Relaxed crystal structures

AlSb2Te2BrCl4 (C2/c), relaxed in r2SCAN+rVV10:
{"group": "C2/c", "cell": {"a": 21.195, "b": 8.326, "c": 13.257, "beta": 98.77}, "sites": [["Al", "8f", 0.232, 0.1246, 0.1726], ["Sb", "8f", 0.0602, 0.3725, 0.1095], ["Sb", "8f", 0.0649, 0.1223, 0.609], ["Te", "8f", 0.0714, 0.1266, 0.957], ["Te", "8f", 0.0768, 0.3764, 0.4621], ["Br", "4e", 0, 0.1249, 0.25], ["Br", "4e", 0, 0.6249, 0.25], ["Cl", "8f", 0.1675, 0.3698, 0.7759], ["Cl", "8f", 0.1714, 0.1178, 0.2872], ["Cl", "8f", 0.2051, 0.3417, 0.0863], ["Cl", "8f", 0.211, 0.0861, 0.5784]]}

CuTeSBr (P21/c), relaxed in r2SCAN+rVV10:
{"group": "P2_1/c", "cell": {"a": 7.95, "b": 4.798, "c": 15.067, "beta": 134.34}, "sites": [["Cu", "4e", 0.3079, 0.3576, 0.2504], ["S", "4e", 0.2502, 0.6826, 0.3334], ["Te", "4e", -0.0055, 0.9899, 0.1417], ["Br", "4e", 0.688, 0.1282, 0.3896]]}

CuTeSeBr (P21/c), relaxed in r2SCAN+rVV10:
{"group": "P2_1/c", "cell": {"a": 8.14, "b": 4.84, "c": 15.337, "beta": 135.15}, "sites": [["Cu", "4e", 0.3092, 0.3573, 0.2489], ["Se", "4e", 0.272, 0.6981, 0.3458], ["Te", "4e", -0.0016, 0.9957, 0.1401], ["Br", "4e", 0.6859, 0.1257, 0.3875]]}

ZnInTe2Br (I-42d), relaxed in r2SCAN+rVV10:
{"group": "I-42d", "cell": {"a": 6.167, "c": 33.805}, "sites": [["In", "4a", 0, 0, 0], ["In", "4b", 0, 0, 0.5], ["Zn", "8c", 0, 0, 0.1664], ["Te", "16e", 0.2739, 0.2292, 0.0518], ["Br", "8d", 0.7773, 0.25, 0.125]]}

CuTeSeBr (P21/c), relaxed in r2SCAN+rVV10:
{"group": "P2_1/c", "cell": {"a": 8.043, "b": 4.982, "c": 15.387, "beta": 135.82}, "sites": [["Cu", "4e", 0.3187, 0.3357, 0.2496], ["Te", "4e", 0.2951, 0.6871, 0.3565], ["Se", "4e", 0.0154, 0.0082, 0.1557], ["Br", "4e", 0.6782, 0.0557, 0.3894]]}

CuTeSeBr (P212121), relaxed in r2SCAN+rVV10:
{"group": "P2_12_12_1", "cell": {"a": 7.879, "b": 5.006, "c": 11.305}, "sites": [["Cu", "4a", 0.3226, 0.5511, 0.2371], ["Se", "4a", 0.1547, 0.8888, 0.3264], ["Te", "4a", 0.1396, 0.2113, 0.138], ["Br", "4a", 0.4988, 0.34, 0.3868]]}
